Relaxed structures: Mn3Cr5Fe3Si5

Biaxial strain was applied to Mn3Cr5Fe3Si5 in the (0001) plane. Positive strain is tensile. Indices refer to the conventional cell of the ordered crystal (R3m). On the cubic axes of the simpler crystal in which Cr and Fe aren't told apart, (0001) is of the type {111}. The atoms and the rest of the lattice relaxed, so that the only stress is the imposed one.

Mn3Cr5Fe3Si5 (R3m), spin-polarized, relaxed in r2SCAN (doubtful):
{"group": "R3m", "cell": {"a": 8.147, "c": 10.095}, "sites": [["Cr", "3a", 0, 0, 0.2514], ["Cr", "3a", 0, 0, 0.7399], ["Cr", "9b", 0.0199, 0.51, 0.75], ["Fe", "9b", 0.1713, 0.3426, 0.5869], ["Mn", "9b", 0.1711, 0.3422, 0.3387], ["Si", "3a", 0, 0, 0.502], ["Si", "3a", 0, 0, 0.9768], ["Si", "9b", 0.013, 0.5065, 0.501]]}

Mn3Cr5Fe3Si5 (R3m), -3% biaxial strain in the (0001) plane, spin-polarized, relaxed in r2SCAN (doubtful):
{"group": "R3m", "cell": {"a": 7.868, "c": 10.136}, "sites": [["Cr", "3a", 0, 0, 0.2481], ["Cr", "3a", 0, 0, 0.7448], ["Cr", "9b", 0.0051, 0.5026, 0.7513], ["Fe", "9b", 0.1717, 0.3435, 0.5842], ["Mn", "9b", 0.0039, 0.502, 0.0006], ["Si", "3a", 0, 0, 0.5039], ["Si", "3a", 0, 0, 0.9912], ["Si", "9b", 0.0077, 0.5038, 0.5013]]}

Mn3Cr5Fe3Si5 (R3m), -3% biaxial strain in the (0001) plane, spin-polarized, relaxed in PBEsol (doubtful):
{"group": "R3m", "cell": {"a": 7.682, "c": 9.998}, "sites": [["Cr", "3a", 0, 0, 0.246], ["Cr", "3a", 0, 0, 0.7421], ["Cr", "9b", 0.0038, 0.5019, 0.7513], ["Fe", "9b", 0.1687, 0.3374, 0.5846], ["Mn", "9b", 0.0144, 0.5072, 0.0025], ["Si", "3a", 0, 0, 0.5047], ["Si", "3a", 0, 0, 0.9894], ["Si", "9b", 0.0106, 0.5053, 0.5008]]}

Mn3Cr5Fe3Si5 (R3m), -1.5% biaxial strain in the (0001) plane, spin-polarized, relaxed in r2SCAN (doubtful):
{"group": "R3m", "cell": {"a": 7.99, "c": 10.037}, "sites": [["Cr", "3a", 0, 0, 0.2468], ["Cr", "3a", 0, 0, 0.7468], ["Cr", "9b", 0.0032, 0.5016, 0.7507], ["Fe", "9b", 0.1728, 0.3455, 0.5853], ["Mn", "9b", 0.002, 0.501, 0], ["Si", "3a", 0, 0, 0.503], ["Si", "3a", 0, 0, 0.9954], ["Si", "9b", 0.0063, 0.5032, 0.5]]}

Mn3Cr5Fe3Si5 (R3m), -1.5% biaxial strain in the (0001) plane, spin-polarized, relaxed in PBEsol (doubtful):
{"group": "R3m", "cell": {"a": 7.801, "c": 9.866}, "sites": [["Cr", "3a", 0, 0, 0.2453], ["Cr", "3a", 0, 0, 0.744], ["Cr", "9b", 0.0024, 0.5012, 0.7514], ["Fe", "9b", 0.1697, 0.3393, 0.5856], ["Mn", "9b", 0.013, 0.5065, 0.0009], ["Si", "3a", 0, 0, 0.5045], ["Si", "3a", 0, 0, 0.9929], ["Si", "9b", 0.0098, 0.5049, 0.4999]]}

Mn3Cr5Fe3Si5 (R3m), +1.5% biaxial strain in the (0001) plane, spin-polarized, relaxed in r2SCAN (doubtful):
{"group": "R3m", "cell": {"a": 8.233, "c": 10.035}, "sites": [["Cr", "3a", 0, 0, 0.2423], ["Cr", "3a", 0, 0, 0.7499], ["Cr", "9b", 0.1735, 0.3471, 0.5866], ["Fe", "9b", 0.0049, 0.5024, 0.7481], ["Mn", "9b", 0.0008, 0.5004, 0.9993], ["Si", "3a", 0, 0, 0.0037], ["Si", "3a", 0, 0, 0.4934], ["Si", "9b", 0.1712, 0.3423, 0.8361]]}

Mn3Cr5Fe3Si5 (R3m), +1.5% biaxial strain in the (0001) plane, spin-polarized, relaxed in PBEsol (doubtful):
{"group": "R3m", "cell": {"a": 8.039, "c": 9.663}, "sites": [["Cr", "3a", 0, 0, 0.2529], ["Cr", "3a", 0, 0, 0.7539], ["Cr", "9b", 0.1672, 0.3344, 0.5816], ["Fe", "9b", 0.0094, 0.5047, 0.7463], ["Mn", "9b", 0.1709, 0.3418, 0.3357], ["Si", "3a", 0, 0, 0.003], ["Si", "3a", 0, 0, 0.4963], ["Si", "9b", 0.1709, 0.3417, 0.8344]]}

Mn3Cr5Fe3Si5 (R3m), +3% biaxial strain in the (0001) plane, spin-polarized, relaxed in r2SCAN (doubtful):
{"group": "R3m", "cell": {"a": 8.355, "c": 9.981}, "sites": [["Cr", "3a", 0, 0, 0.2403], ["Cr", "3a", 0, 0, 0.7497], ["Cr", "9b", 0.1738, 0.3476, 0.5878], ["Fe", "9b", 0.0062, 0.5031, 0.7478], ["Mn", "9b", 0.0024, 0.5012, 0.9984], ["Si", "3a", 0, 0, 0.0021], ["Si", "3a", 0, 0, 0.4929], ["Si", "9b", 0.1712, 0.3425, 0.8377]]}

Mn3Cr5Fe3Si5 (R3m), +3% biaxial strain in the (0001) plane, spin-polarized, relaxed in PBEsol (doubtful):
{"group": "R3m", "cell": {"a": 8.157, "c": 9.586}, "sites": [["Cr", "3a", 0, 0, 0.2517], ["Cr", "3a", 0, 0, 0.7531], ["Cr", "9b", 0.167, 0.334, 0.5815], ["Fe", "9b", 0.011, 0.5055, 0.7458], ["Mn", "9b", 0.1695, 0.3389, 0.3368], ["Si", "3a", 0, 0, 0.0019], ["Si", "3a", 0, 0, 0.4967], ["Si", "9b", 0.1705, 0.3411, 0.8348]]}

Mn3Cr5Fe3Si5 (R3m), +3% biaxial strain in the (0001) plane, other dimensions held, spin-polarized, relaxed in r2SCAN (doubtful):
{"group": "R3m", "cell": {"a": 8.355, "c": 9.966}, "sites": [["Cr", "3a", 0, 0, 0.2403], ["Cr", "3a", 0, 0, 0.7496], ["Cr", "9b", 0.1737, 0.3474, 0.5878], ["Fe", "9b", 0.0061, 0.5031, 0.7478], ["Mn", "9b", 0.0023, 0.5011, 0.9983], ["Si", "3a", 0, 0, 0.002], ["Si", "3a", 0, 0, 0.493], ["Si", "9b", 0.1712, 0.3424, 0.8378]]}

Mn3Cr5Fe3Si5 (R3m), +3% biaxial strain in the (0001) plane, other dimensions held, spin-polarized, relaxed in PBEsol (doubtful):
{"group": "R3m", "cell": {"a": 8.157, "c": 9.756}, "sites": [["Cr", "3a", 0, 0, 0.2523], ["Cr", "3a", 0, 0, 0.7534], ["Cr", "9b", 0.1672, 0.3344, 0.582], ["Fe", "9b", 0.0115, 0.5057, 0.7458], ["Mn", "9b", 0.1704, 0.3407, 0.3358], ["Si", "3a", 0, 0, 0.0027], ["Si", "3a", 0, 0, 0.4964], ["Si", "9b", 0.1708, 0.3415, 0.8347]]}
